Relaxed point defects in Al7Te8I3Cl2 (P1)

Each is one defect in a periodic cell, named by the atoms that it adds and removes. Nearby atoms may have rearranged, and its site needn't be the most stable one. Unless it was free, the lattice is the bulk crystal's, which may come from another functional.

Zr in place of one Al atom (Al27Cl8I12Te32Zr, charge +1), loosely relaxed in r2SCAN:
80
Lattice="-6.88 10.5469 0.0687 3.5568 -2.7805 -12.6908 -13.737 -10.5254 0.1244" pbc="T T T"
Cl -10.327 -12.96 -12.41
Cl -6.8 -2.628 -12.434
Cl -6.782 1.161 -11.974
Cl -10.368 -9.468 -11.872
Al -2.533 -4.988 -11.567
I -10.221 -5.212 -11.474
Al -12.89 -5.048 -11.463
I -6.763 5.435 -11.504
Cl 0.565 -0.913 -11.213
Al -11.022 -11.376 -11.122
Cl -9.853 -0.898 -11.09
Zr -7.523 -0.864 -11.083
Te -13.633 -7.435 -10.621
Al -5.978 -7.284 -10.609
Te -10.174 3.181 -10.633
Al -2.562 3.285 -10.61
I -3.345 -3.023 -10.294
I -13.681 -3.07 -10.214
I -13.653 1.067 -9.7
I -3.376 1.092 -9.728
Te -6.806 -5.141 -9.214
Te -3.336 5.467 -9.248
Cl -10.238 -11.654 -9.137
Al -9.444 -5.344 -8.904
Cl -6.719 -1.111 -8.9
Al -5.966 5.327 -8.931
Te -10.238 -7.764 -8.227
Te -6.786 2.906 -8.22
Al -9.455 3.049 -8.063
Al -12.911 -7.561 -8.05
Te -0.041 -3.165 -7.874
Te -10.34 -3.23 -7.808
Te -0.05 0.712 -7.384
Te -10.32 0.762 -7.345
Te -3.399 -5.296 -6.88
Te -13.695 -5.332 -6.794
Al -2.613 4.953 -6.766
Al -6.048 -5.597 -6.73
I -3.448 -1.357 -6.351
I -13.765 -1.362 -6.321
Te -13.715 2.578 -5.853
Te -3.378 2.585 -5.898
Al -9.485 -7.717 -5.697
Al -6.014 2.86 -5.689
Al -6.062 6.965 -5.452
Al -9.495 -3.615 -5.439
Te -6.816 -3.463 -5.369
Te -17.117 -3.437 -5.284
Al -9.463 0.654 -4.952
Al -12.921 -9.864 -4.873
Te -6.793 0.46 -4.879
Te -17.123 0.45 -4.769
Al -9.452 4.743 -4.367
Al -12.903 -5.833 -4.337
Te -10.248 -5.786 -4.066
Te -6.81 4.783 -4.068
Al -12.886 -1.623 -4.005
Al -2.557 -1.596 -4.033
Te -10.224 -1.637 -3.76
Te -6.785 8.905 -3.727
Al -2.548 2.628 -3.353
Al -12.888 2.618 -3.326
Te -10.217 2.502 -3.176
Te -13.618 -8.031 -3.058
Al -5.954 -4.011 -2.894
Al -16.282 -4.003 -2.81
Te -13.61 -3.855 -2.718
Te -10.175 6.686 -2.717
Al -5.891 0.331 -2.355
Al -16.231 0.329 -2.252
Te -3.239 0.269 -2.262
Te -13.561 0.259 -2.234
Te -3.437 4.432 -1.793
Te -13.72 4.417 -1.714
Te -6.881 -1.972 -1.424
Te -17.202 -1.976 -1.326
I -6.729 2.17 -0.907
I -17.002 2.172 -0.79
I -10.272 -3.952 -0.254
I -6.888 6.553 -0.261

Zr in place of one Al atom (Al27Cl8I12Te32Zr, charge -1), loosely relaxed in r2SCAN:
80
Lattice="-6.88 10.5469 0.0687 3.5568 -2.7805 -12.6908 -13.737 -10.5254 0.1244" pbc="T T T"
Cl -6.762 -2.624 -12.464
Cl -10.338 -13.029 -12.431
Cl -6.796 1.13 -11.955
Cl -10.334 -9.537 -11.945
I -10.282 -5.134 -11.581
Al -12.804 -5.003 -11.548
Al -2.541 -5.008 -11.53
I -6.769 5.414 -11.48
Al -11.001 -11.418 -11.161
Cl 0.586 -0.935 -11.235
Cl -9.847 -0.93 -11.082
Zr -7.521 -0.906 -11.077
Te -13.646 -7.386 -10.661
Al -5.997 -7.249 -10.591
Te -10.179 3.18 -10.58
Al -2.547 3.294 -10.626
I -3.3 -3.004 -10.287
I -13.749 -3.1 -10.241
I -13.621 1.066 -9.694
I -3.38 1.098 -9.749
Te -6.793 -5.099 -9.287
Cl -10.211 -11.68 -9.18
Te -3.347 5.451 -9.248
Cl -6.68 -1.128 -8.908
Al -5.975 5.324 -8.9
Te -10.294 -7.852 -8.37
Te -6.823 2.929 -8.184
Al -12.907 -7.563 -8.1
Al -9.174 -5.488 -8.081
Al -9.513 3.11 -7.967
Te 0.024 -3.114 -7.89
Te -10.375 -3.258 -7.781
Te -10.192 0.708 -7.354
Te -0.121 0.757 -7.372
Te -3.571 -5.356 -6.833
Te -13.687 -5.339 -6.813
Al -2.597 4.961 -6.767
Al -6.964 -5.702 -6.689
I -3.462 -1.375 -6.372
I -13.742 -1.421 -6.291
Al -9.269 -7.394 -5.948
Te -3.387 2.597 -5.901
Te -13.576 2.381 -5.831
Al -6.02 2.879 -5.669
Al -6.044 6.976 -5.463
Al -9.514 -3.591 -5.406
Te -17.096 -3.418 -5.297
Te -6.84 -3.434 -5.333
Te -10.2 -9.919 -4.902
Al -12.84 -9.831 -4.912
Te -6.785 0.473 -4.852
Al -9.472 0.652 -4.917
Al -9.472 4.741 -4.453
Al -12.879 -5.822 -4.352
Te -10.248 -5.775 -4.053
Al -2.544 -1.603 -4.065
Te -6.817 4.811 -4.074
Al -12.879 -1.607 -3.955
Te -6.774 8.936 -3.773
Te -10.235 -1.6 -3.691
Al -2.528 2.635 -3.368
Al -12.846 2.581 -3.32
Te -13.612 -8.025 -3.084
Te -10.17 2.511 -3.143
Al -5.939 -4.019 -2.904
Al -16.272 -3.961 -2.812
Te -13.601 -3.865 -2.712
Te -10.159 6.687 -2.747
Al -5.864 0.315 -2.347
Te -3.216 0.267 -2.282
Al -16.269 0.351 -2.335
Te -13.588 0.256 -2.194
Te -3.415 4.446 -1.816
Te -13.694 4.401 -1.729
Te -6.85 -1.981 -1.4
Te -17.273 -1.946 -1.39
I -6.673 2.175 -0.905
I -16.997 2.16 -0.785
I -10.229 -4.018 -0.286
I -6.933 6.541 -0.264

Zr in place of one Al atom (Al27Cl8I12Te32Zr, charge -3), loosely relaxed in r2SCAN:
80
Lattice="-6.88 10.5469 0.0687 3.5568 -2.7805 -12.6908 -13.737 -10.5254 0.1244" pbc="T T T"
Cl -6.817 -2.631 -12.454
Cl 3.405 -2.59 -12.478
Cl -6.74 1.121 -11.999
Cl -10.207 -9.62 -11.943
I -10.274 -5.098 -11.619
Al -12.789 -4.966 -11.57
Al -2.549 -5.023 -11.516
I -6.758 5.497 -11.505
Cl 0.636 -0.894 -11.229
Al -10.954 -11.456 -11.129
Cl -9.864 -0.862 -11.094
Zr -7.538 -0.874 -11.096
Te -13.627 -7.333 -10.665
Al -5.88 -7.225 -10.606
Al -2.532 3.341 -10.615
Te -10.132 3.246 -10.461
I -3.271 -2.949 -10.328
I -13.692 -3.058 -10.236
I -3.319 1.113 -9.777
I -13.571 1.103 -9.693
Te -6.778 -5.086 -9.316
Te -3.326 5.47 -9.215
Cl -10.199 -11.701 -9.132
Cl -6.705 -1.113 -8.928
Al -5.961 5.278 -8.929
Te -10.252 -7.778 -8.375
Te -6.744 2.869 -8.33
Al -12.863 -7.545 -8.105
Al -9.032 -5.462 -7.928
Te -0.068 -3.232 -7.853
Te -10.308 -3.251 -7.739
Te -0.012 0.721 -7.468
Al -9.314 3.113 -7.412
Te -10.24 0.714 -7.3
Te -13.687 -5.344 -6.821
Te -3.738 -5.255 -6.85
Al -6.606 -5.672 -6.706
Al -2.614 4.883 -6.716
I -3.455 -1.318 -6.387
I -13.704 -1.417 -6.296
Al -9.205 -7.312 -5.949
Te -3.513 2.657 -5.884
Te -13.566 2.387 -5.803
Al -7.218 2.98 -5.707
Al -6.013 6.956 -5.444
Al -9.505 -3.57 -5.343
Te -17.069 -3.388 -5.326
Te -6.842 -3.428 -5.28
Al -12.838 -9.828 -4.969
Te -10.19 -9.879 -4.911
Te -6.823 0.468 -4.866
Al -9.479 0.623 -4.872
Al -9.306 4.476 -4.693
Al -12.876 -5.823 -4.372
Al -2.563 -1.639 -4.07
Te -10.248 -5.767 -4.027
Te -6.708 4.889 -3.96
Al -12.879 -1.616 -3.943
Te 0.11 -1.586 -3.884
Te -10.262 -1.631 -3.621
Al -2.57 2.658 -3.496
Al -12.844 2.605 -3.294
Te -13.632 -8.033 -3.153
Te -10.194 2.485 -3.111
Al -5.858 -4.004 -2.875
Al -16.298 -3.962 -2.84
Te -10.117 6.623 -2.844
Te -13.623 -3.868 -2.728
Al -5.865 0.325 -2.386
Al -16.29 0.359 -2.356
Te -3.217 0.284 -2.33
Te -13.615 0.264 -2.204
Te -3.308 4.437 -1.786
Te -13.69 4.426 -1.705
Te -6.821 -1.971 -1.399
Te -17.287 -1.937 -1.403
I -6.674 2.193 -0.939
I -17.002 2.167 -0.794
I -10.253 -4.022 -0.275
I -6.932 6.555 -0.255

Zr in place of one Al atom (Al27Cl8I12Te32Zr, charge -2, atomic moments summing to 0.6 μB), relaxed in r2SCAN:
80
Lattice="-6.88 10.5469 0.0687 3.5568 -2.7805 -12.6908 -13.737 -10.5254 0.1244" pbc="T T T"
Cl -6.835 -2.651 -12.534
Cl -10.248 -12.739 -12.311
Cl -6.797 0.854 -12.041
Cl -10.307 -9.262 -11.834
Al -2.416 -5.195 -11.533
I -10.102 -5.126 -11.472
Al -12.745 -4.942 -11.51
I -6.727 5.003 -11.488
Al -7.424 -1.033 -11.239
Cl 0.62 -0.695 -11.163
Al -10.973 -11.155 -11.058
Cl -9.562 -1.044 -11.076
Al -2.411 3.884 -10.714
Te -13.566 -7.298 -10.64
Al -6.008 -7.288 -10.559
Te -10.244 3.032 -10.576
I -3.2 -3.192 -10.287
I -13.376 -2.89 -10.281
I -6.863 -9.452 -9.665
I -3.785 1.997 -9.655
Te -3.047 6.005 -9.388
Cl -6.514 -1.309 -9.314
Te -6.759 -5.104 -9.19
Cl -10.214 -11.382 -9.057
Al -9.398 -5.208 -8.87
Zr -5.579 4.668 -8.642
Te -10.253 -7.604 -8.189
Te -7.114 2.266 -8.157
Al -12.942 -7.453 -8.017
Al -9.633 2.882 -7.974
Te -6.914 6.988 -7.926
Te -10.26 -3.088 -7.777
Te 0.022 0.744 -7.473
Te -10.66 0.727 -7.071
Te -3.408 -5.361 -6.86
Al -2.997 4.992 -6.909
Te -13.861 -5.331 -6.774
Al -6.06 -5.573 -6.686
I -3.495 -1.376 -6.376
I -13.871 -1.391 -6.225
Al -5.671 5.788 -6.056
Te -3.322 2.539 -5.851
Al -5.972 3.003 -5.876
Te -13.769 2.621 -5.78
Al -9.528 -7.646 -5.652
Al -9.496 -3.559 -5.4
Te -6.813 -3.423 -5.349
Te -17.193 -3.417 -5.24
Te -10.316 -10.031 -4.866
Al -13.044 -9.881 -4.879
Te -6.796 0.496 -4.773
Al -9.444 0.663 -4.827
Al -12.969 -5.785 -4.38
Al -9.439 4.726 -4.339
Al -2.491 -1.525 -4.068
Te -10.307 -5.716 -4.048
Te -6.834 4.66 -3.951
Al -12.899 -1.601 -3.936
Te 0.065 -1.59 -3.881
Te -10.244 -1.646 -3.662
Al -2.576 2.627 -3.322
Al -12.865 2.655 -3.264
Te -13.641 -7.981 -3.091
Te -10.217 2.532 -3.07
Al -5.922 -3.982 -2.884
Al -16.317 -4 -2.821
Te -10.154 6.726 -2.767
Te -13.645 -3.843 -2.691
Al -5.953 0.335 -2.278
Al -16.242 0.383 -2.311
Te -13.584 0.302 -2.197
Te -3.298 0.275 -2.244
Te -3.438 4.448 -1.751
Te -13.739 4.468 -1.703
Te -6.867 -2.018 -1.355
Te -17.163 -1.919 -1.337
I -6.777 2.141 -0.765
I -17.014 2.236 -0.844
I -6.734 6.799 -0.414
I -10.316 -4.046 -0.221

Zr in place of one Al atom (Al27Cl8I12Te32Zr, atomic moments summing to 0.3 μB), loosely relaxed in r2SCAN:
80
Lattice="-6.88 10.5469 0.0687 3.5568 -2.7805 -12.6908 -13.737 -10.5254 0.1244" pbc="T T T"
Cl -6.792 -2.622 -12.464
Cl -10.346 -13.001 -12.426
Cl -6.777 1.151 -11.975
Cl -10.355 -9.511 -11.913
Al -2.518 -4.982 -11.559
I -10.25 -5.178 -11.509
Al -12.785 -5.024 -11.479
I -6.748 5.431 -11.495
Cl 0.566 -0.931 -11.229
Al -11.022 -11.402 -11.147
Cl -9.862 -0.88 -11.111
Zr -7.533 -0.877 -11.099
Al -5.972 -7.288 -10.654
Te -13.629 -7.408 -10.625
Te -10.16 3.185 -10.638
Al -2.54 3.291 -10.607
I -3.285 -2.991 -10.298
I -13.744 -3.091 -10.232
I -13.632 1.07 -9.706
I -3.38 1.105 -9.72
Te -6.725 -5.096 -9.336
Cl -10.237 -11.669 -9.163
Te -3.346 5.461 -9.243
Cl -6.72 -1.117 -8.918
Al -5.973 5.331 -8.913
Te -10.229 -7.787 -8.268
Al -9.09 -5.405 -8.157
Te -6.833 2.928 -8.197
Al -12.888 -7.539 -8.07
Al -9.513 3.073 -8.039
Te -0.018 -3.135 -7.877
Te -10.352 -3.219 -7.828
Te -10.291 0.735 -7.363
Te -0.059 0.749 -7.375
Te -3.531 -5.323 -6.864
Al -6.311 -5.591 -6.781
Te -13.689 -5.321 -6.795
Al -2.604 4.958 -6.764
I -3.454 -1.357 -6.369
I -13.766 -1.38 -6.3
Te -13.708 2.528 -5.859
Te -3.388 2.594 -5.9
Al -9.463 -7.702 -5.757
Al -6.025 2.87 -5.68
Al -9.489 -3.619 -5.476
Al -6.06 6.976 -5.453
Te -6.821 -3.42 -5.358
Te -17.115 -3.44 -5.277
Al -9.484 0.636 -4.952
Al -12.907 -9.85 -4.871
Te -6.802 0.468 -4.878
Te -17.13 0.462 -4.764
Al -9.49 4.739 -4.405
Al -12.896 -5.822 -4.338
Te -10.245 -5.791 -4.097
Al -2.563 -1.599 -4.052
Te -6.841 4.798 -4.082
Al -12.88 -1.619 -3.979
Te -10.229 -1.635 -3.742
Te -6.795 8.917 -3.736
Al -2.548 2.634 -3.358
Al -12.889 2.6 -3.342
Te -10.217 2.496 -3.18
Te -13.621 -8.022 -3.056
Al -5.959 -4.008 -2.907
Al -16.277 -3.98 -2.793
Te -13.603 -3.86 -2.703
Te -10.182 6.687 -2.734
Al -5.896 0.33 -2.36
Al -16.246 0.311 -2.254
Te -3.244 0.267 -2.276
Te -13.572 0.259 -2.218
Te -3.443 4.438 -1.803
Te -13.708 4.411 -1.731
Te -6.875 -1.97 -1.414
Te -17.236 -1.974 -1.327
I -6.719 2.177 -0.913
I -17.004 2.166 -0.792
I -10.258 -4.033 -0.319
I -6.906 6.539 -0.253

Zr in place of one Al atom (Al27Cl8I12Te32Zr, charge +1), loosely relaxed in HSE06:
80
Lattice="-6.88 10.5469 0.0687 3.5568 -2.7805 -12.6908 -13.737 -10.5254 0.1244" pbc="T T T"
Cl -10.344 -12.962 -12.414
Cl -6.823 -2.607 -12.431
Cl -6.79 1.142 -11.967
Cl -10.368 -9.475 -11.876
Al -2.53 -5.004 -11.583
Al -12.891 -5.062 -11.47
I -6.772 5.418 -11.465
I -10.234 -5.235 -11.438
Cl 0.568 -0.907 -11.203
Al -11.023 -11.378 -11.124
Cl -9.827 -0.895 -11.083
Zr -7.523 -0.862 -11.089
Te -13.638 -7.431 -10.602
Al -5.98 -7.263 -10.602
Te -10.183 3.195 -10.609
Al -2.559 3.304 -10.6
I -3.333 -3.052 -10.302
I -13.674 -3.084 -10.225
I -6.769 -9.45 -9.748
I -3.365 1.121 -9.707
Te -6.812 -5.149 -9.184
Te -3.339 5.462 -9.222
Cl -10.232 -11.656 -9.144
Al -9.446 -5.349 -8.875
Cl -6.728 -1.114 -8.932
Al -5.965 5.323 -8.899
Te -10.251 -7.757 -8.207
Te -6.8 2.915 -8.195
Al -12.918 -7.55 -8.034
Al -9.462 3.059 -8.043
Te -0.061 -3.171 -7.858
Te -10.358 -3.244 -7.788
Te -0.058 0.725 -7.373
Te -10.333 0.776 -7.33
Te -3.416 -5.286 -6.884
Te -13.713 -5.325 -6.794
Al -6.058 -5.602 -6.707
Al -2.625 4.948 -6.746
I -13.765 -1.354 -6.306
I -3.444 -1.361 -6.341
Te -13.726 2.568 -5.858
Te -3.387 2.576 -5.907
Al -9.49 -7.712 -5.685
Al -6.016 2.867 -5.674
Al -6.057 6.951 -5.45
Al -9.487 -3.628 -5.434
Te -6.814 -3.458 -5.365
Te -17.117 -3.429 -5.284
Al -9.454 0.663 -4.952
Al -12.914 -9.854 -4.873
Te -6.787 0.461 -4.892
Te -17.12 0.445 -4.782
Al -12.908 -5.832 -4.352
Al -9.455 4.743 -4.385
Te -10.26 -5.785 -4.06
Te -6.821 4.783 -4.06
Al -12.87 -1.625 -4.008
Al -2.544 -1.589 -4.034
Te -10.213 -1.637 -3.78
Te -6.775 8.905 -3.748
Al -2.549 2.636 -3.374
Al -12.886 2.63 -3.345
Te -10.222 2.51 -3.196
Te -13.626 -8.024 -3.074
Al -5.941 -4.027 -2.91
Al -16.269 -4.022 -2.829
Te -13.604 -3.857 -2.737
Te -10.167 6.688 -2.745
Al -5.884 0.315 -2.375
Al -16.228 0.314 -2.268
Te -13.566 0.27 -2.274
Te -3.24 0.281 -2.28
Te -3.44 4.428 -1.806
Te -13.729 4.414 -1.732
Te -6.857 -1.99 -1.446
Te -17.172 -1.999 -1.345
I -6.708 2.157 -0.934
I -16.986 2.163 -0.811
I -6.863 6.578 -0.252
I -10.258 -3.932 -0.249

Zr in place of one Al atom (Al27Cl8I12Te32Zr, atomic moments summing to 0.3 μB), relaxed in HSE06:
80
Lattice="-6.88 10.5469 0.0687 3.5568 -2.7805 -12.6908 -13.737 -10.5254 0.1244" pbc="T T T"
Cl -6.813 -2.607 -12.467
Cl -10.369 -13.008 -12.43
Cl -6.78 1.135 -11.972
Cl -10.353 -9.522 -11.92
Al -2.516 -5.007 -11.572
I -10.258 -5.198 -11.487
Al -12.78 -5.038 -11.497
I -6.758 5.409 -11.469
Cl 0.567 -0.924 -11.218
Al -11.024 -11.406 -11.149
Cl -9.839 -0.873 -11.099
Zr -7.533 -0.875 -11.108
Te -13.634 -7.4 -10.617
Al -5.969 -7.263 -10.633
Te -10.168 3.189 -10.614
Al -2.535 3.315 -10.594
I -13.736 -3.113 -10.252
I -3.291 -3.022 -10.321
I -13.629 1.101 -9.693
I -3.381 1.137 -9.706
Te -6.738 -5.099 -9.301
Cl -10.231 -11.673 -9.17
Te -3.351 5.466 -9.22
Cl -6.725 -1.122 -8.949
Al -5.973 5.325 -8.889
Te -10.247 -7.774 -8.247
Te -6.84 2.934 -8.174
Al -12.9 -7.526 -8.065
Al -9.09 -5.417 -8.112
Al -9.512 3.087 -8.022
Te -0.047 -3.159 -7.855
Te -10.364 -3.246 -7.803
Te -0.069 0.766 -7.37
Te -10.303 0.76 -7.343
Te -3.541 -5.32 -6.858
Al -6.303 -5.595 -6.762
Te -13.703 -5.316 -6.797
Al -2.612 4.95 -6.752
I -3.456 -1.355 -6.359
I -13.759 -1.374 -6.29
Te -13.715 2.531 -5.863
Te -3.398 2.587 -5.907
Al -9.466 -7.693 -5.745
Al -6.028 2.876 -5.665
Al -9.494 -3.62 -5.455
Te -6.827 -3.427 -5.355
Al -6.058 6.964 -5.446
Te -17.118 -3.443 -5.28
Al -12.901 -9.846 -4.879
Te -6.802 0.468 -4.887
Al -9.477 0.649 -4.945
Te -17.126 0.462 -4.777
Al -12.898 -5.818 -4.353
Al -9.482 4.748 -4.415
Te -10.253 -5.79 -4.09
Al -2.549 -1.595 -4.054
Te -6.842 4.797 -4.069
Al -12.867 -1.622 -3.981
Te -10.221 -1.626 -3.747
Te -6.788 8.917 -3.749
Al -12.89 2.601 -3.358
Al -2.548 2.638 -3.378
Te -10.222 2.513 -3.2
Te -13.627 -8.018 -3.083
Al -5.944 -4.02 -2.922
Al -16.265 -3.989 -2.81
Te -10.173 6.691 -2.752
Te -13.597 -3.861 -2.718
Al -5.883 0.311 -2.382
Al -16.247 0.292 -2.274
Te -3.241 0.273 -2.296
Te -13.58 0.263 -2.248
Te -13.715 4.409 -1.757
Te -3.443 4.437 -1.826
Te -6.847 -1.988 -1.431
Te -17.224 -1.992 -1.348
I -6.706 2.159 -0.944
I -16.986 2.155 -0.819
I -10.226 -3.996 -0.297
I -6.888 6.556 -0.24

Zr in place of one Al atom (Al27Cl8I12Te32Zr, charge -1), relaxed in HSE06:
80
Lattice="-6.88 10.5469 0.0687 3.5568 -2.7805 -12.6908 -13.737 -10.5254 0.1244" pbc="T T T"
Cl -6.791 -2.606 -12.467
Cl -10.36 -13.037 -12.437
Cl -10.333 -9.55 -11.954
Cl -6.796 1.119 -11.952
I -10.29 -5.163 -11.561
Al -12.802 -5.017 -11.555
Al -2.533 -5.03 -11.542
I -6.77 5.391 -11.453
Al -11.005 -11.424 -11.166
Cl 0.586 -0.931 -11.231
Cl -9.83 -0.913 -11.07
Zr -7.523 -0.9 -11.084
Te -13.653 -7.378 -10.646
Al -5.992 -7.229 -10.569
Te -10.184 3.185 -10.561
Al -2.545 3.316 -10.613
I -13.749 -3.117 -10.26
I -3.294 -3.029 -10.306
I -13.622 1.097 -9.671
I -3.375 1.129 -9.727
Te -6.796 -5.105 -9.252
Cl -10.211 -11.685 -9.189
Te -3.352 5.454 -9.227
Cl -6.689 -1.133 -8.934
Al -5.973 5.314 -8.874
Te -10.308 -7.841 -8.342
Te -6.828 2.929 -8.16
Al -12.919 -7.551 -8.088
Al -9.184 -5.491 -8.057
Al -9.511 3.127 -7.953
Te 0.012 -3.13 -7.874
Te -10.392 -3.276 -7.748
Te -0.133 0.773 -7.36
Te -10.203 0.735 -7.336
Te -3.585 -5.355 -6.826
Te -13.699 -5.329 -6.815
Al -2.604 4.953 -6.756
Al -6.977 -5.701 -6.673
I -3.466 -1.363 -6.363
I -13.739 -1.412 -6.275
Al -9.268 -7.39 -5.939
Te -3.392 2.59 -5.912
Te -13.58 2.387 -5.835
Al -6.018 2.883 -5.655
Al -6.042 6.965 -5.456
Al -9.515 -3.592 -5.387
Te -17.101 -3.427 -5.3
Te -6.842 -3.437 -5.333
Te -10.201 -9.915 -4.911
Al -12.835 -9.831 -4.916
Te -6.787 0.473 -4.86
Al -9.467 0.663 -4.912
Al -9.464 4.747 -4.467
Al -12.881 -5.813 -4.369
Te -10.254 -5.782 -4.056
Al -2.529 -1.603 -4.071
Te -6.819 4.808 -4.066
Al -12.866 -1.608 -3.952
Te -6.765 8.934 -3.782
Te -10.228 -1.595 -3.697
Al -2.529 2.64 -3.392
Al -12.844 2.588 -3.332
Te -10.175 2.527 -3.165
Te -13.617 -8.015 -3.116
Al -5.925 -4.032 -2.921
Al -16.26 -3.969 -2.829
Te -10.152 6.688 -2.769
Te -13.595 -3.866 -2.724
Al -16.272 0.334 -2.356
Al -5.854 0.298 -2.368
Te -3.214 0.271 -2.311
Te -13.599 0.263 -2.225
Te -3.417 4.447 -1.842
Te -13.7 4.402 -1.748
Te -17.246 -1.963 -1.404
Te -6.82 -1.999 -1.418
I -6.656 2.151 -0.92
I -16.984 2.142 -0.808
I -10.201 -3.999 -0.265
I -6.918 6.56 -0.253

Zr in place of one Al atom (Al27Cl8I12Te32Zr, charge -2, atomic moments summing to 0.3 μB), relaxed in HSE06:
80
Lattice="-6.88 10.5469 0.0687 3.5568 -2.7805 -12.6908 -13.737 -10.5254 0.1244" pbc="T T T"
Cl -10.338 -13.047 -12.372
Cl -6.841 -2.609 -12.438
Cl -6.761 1.13 -11.994
Cl -10.249 -9.56 -11.901
I -10.257 -5.163 -11.544
Al -12.775 -5.003 -11.54
Al -2.528 -5.048 -11.545
I -6.755 5.467 -11.471
Cl 0.624 -0.884 -11.197
Al -10.97 -11.419 -11.118
Cl -9.852 -0.852 -11.088
Zr -7.545 -0.853 -11.104
Te -13.626 -7.348 -10.631
Al -5.862 -7.241 -10.597
Al -2.531 3.355 -10.592
I -3.302 -2.998 -10.364
Te -10.118 3.235 -10.433
I -13.681 -3.075 -10.257
I -3.309 1.129 -9.758
I -6.725 -9.42 -9.749
Te -6.772 -5.107 -9.266
Te -3.325 5.472 -9.188
Cl -10.19 -11.679 -9.132
Cl -6.73 -1.104 -8.951
Al -5.95 5.272 -8.894
Te -10.245 -7.745 -8.266
Te -6.731 2.864 -8.293
Al -12.898 -7.51 -8.071
Al -9.073 -5.414 -8.011
Te -10.327 -3.221 -7.761
Te -0.06 -3.242 -7.826
Al -9.325 3.104 -7.554
Te 0.05 0.715 -7.469
Te -10.351 0.779 -7.285
Te -3.573 -5.184 -6.89
Te -13.687 -5.304 -6.814
Al -6.232 -5.554 -6.738
Al -2.608 4.868 -6.702
I -3.443 -1.303 -6.378
I -13.72 -1.352 -6.291
Te -3.47 2.63 -5.903
Al -9.44 -7.633 -5.768
Te -13.694 2.569 -5.849
Al -7.298 2.967 -5.699
Al -9.499 -3.579 -5.39
Al -6.01 6.928 -5.424
Te -17.071 -3.424 -5.308
Te -6.84 -3.418 -5.32
Al -12.899 -9.839 -4.939
Te -6.836 0.462 -4.891
Al -9.481 0.665 -4.899
Te -17.111 0.504 -4.806
Al -9.29 4.485 -4.659
Al -12.892 -5.82 -4.379
Te -10.253 -5.779 -4.076
Al -2.564 -1.641 -4.065
Al -12.861 -1.624 -3.969
Te -6.694 4.859 -3.953
Te 0.1 -1.606 -3.874
Te -10.244 -1.636 -3.682
Al -2.556 2.657 -3.516
Al -12.888 2.634 -3.333
Te -13.616 -8.022 -3.14
Te -10.251 2.506 -3.148
Al -5.855 -4.007 -2.907
Te -10.119 6.599 -2.879
Al -16.278 -3.997 -2.842
Te -13.608 -3.863 -2.74
Al -5.865 0.316 -2.416
Te -3.226 0.288 -2.356
Al -16.262 0.301 -2.307
Te -13.602 0.277 -2.26
Te -3.301 4.412 -1.798
Te -13.722 4.445 -1.746
Te -17.239 -1.984 -1.38
Te -6.798 -1.99 -1.425
I -6.682 2.164 -0.962
I -16.991 2.157 -0.828
I -10.215 -3.968 -0.244
I -6.888 6.594 -0.237

Zr in place of one Al atom (Al27Cl8I12Te32Zr, charge -3), relaxed in HSE06:
80
Lattice="-6.88 10.5469 0.0687 3.5568 -2.7805 -12.6908 -13.737 -10.5254 0.1244" pbc="T T T"
Cl -6.838 -2.61 -12.456
Cl 3.391 -2.579 -12.491
Cl -6.749 1.114 -11.989
Cl -10.218 -9.618 -11.948
I -10.275 -5.126 -11.609
Al -12.785 -4.985 -11.581
Al -2.547 -5.047 -11.531
I -6.764 5.468 -11.469
Cl 0.633 -0.89 -11.223
Al -10.961 -11.452 -11.136
Cl -9.842 -0.858 -11.078
Zr -7.536 -0.869 -11.101
Te -13.633 -7.327 -10.645
Al -5.872 -7.204 -10.594
Al -2.531 3.36 -10.598
I -3.278 -2.974 -10.358
Te -10.134 3.251 -10.438
I -13.689 -3.078 -10.257
I -3.312 1.133 -9.762
I -13.576 1.137 -9.671
Te -6.785 -5.093 -9.289
Te -3.333 5.467 -9.188
Cl -10.193 -11.702 -9.147
Cl -6.709 -1.116 -8.954
Al -5.962 5.273 -8.894
Te -10.266 -7.771 -8.343
Te -6.761 2.875 -8.299
Al -12.873 -7.53 -8.085
Al -9.046 -5.464 -7.919
Te -0.063 -3.234 -7.834
Te -10.317 -3.265 -7.715
Te -0.016 0.741 -7.444
Al -9.324 3.12 -7.397
Te -10.26 0.74 -7.289
Te -13.688 -5.326 -6.82
Te -3.753 -5.269 -6.842
Al -6.627 -5.671 -6.694
Al -2.607 4.874 -6.701
I -3.457 -1.315 -6.374
I -13.703 -1.409 -6.283
Al -9.2 -7.304 -5.94
Te -3.52 2.656 -5.89
Te -13.567 2.39 -5.813
Al -7.233 2.977 -5.691
Al -6.008 6.949 -5.436
Al -9.505 -3.581 -5.331
Te -17.07 -3.404 -5.324
Te -6.848 -3.431 -5.284
Al -12.829 -9.821 -4.958
Te -10.188 -9.878 -4.925
Te -6.831 0.463 -4.88
Al -9.482 0.636 -4.871
Al -9.306 4.478 -4.707
Al -12.872 -5.82 -4.384
Al -2.555 -1.641 -4.068
Te -10.25 -5.776 -4.026
Te -6.717 4.887 -3.96
Al -12.868 -1.619 -3.943
Te 0.112 -1.587 -3.893
Te -10.256 -1.626 -3.635
Al -2.554 2.666 -3.52
Al -12.847 2.61 -3.309
Te -13.622 -8.02 -3.158
Te -10.202 2.505 -3.135
Al -16.285 -3.973 -2.854
Al -5.845 -4.011 -2.894
Te -10.112 6.615 -2.869
Te -13.618 -3.87 -2.743
Al -16.291 0.337 -2.379
Al -5.855 0.31 -2.41
Te -3.218 0.297 -2.362
Te -13.624 0.268 -2.236
Te -3.306 4.43 -1.812
Te -13.689 4.429 -1.729
Te -17.26 -1.957 -1.415
Te -6.795 -1.986 -1.418
I -6.655 2.171 -0.958
I -16.985 2.14 -0.808
I -10.234 -3.998 -0.261
I -6.911 6.587 -0.239
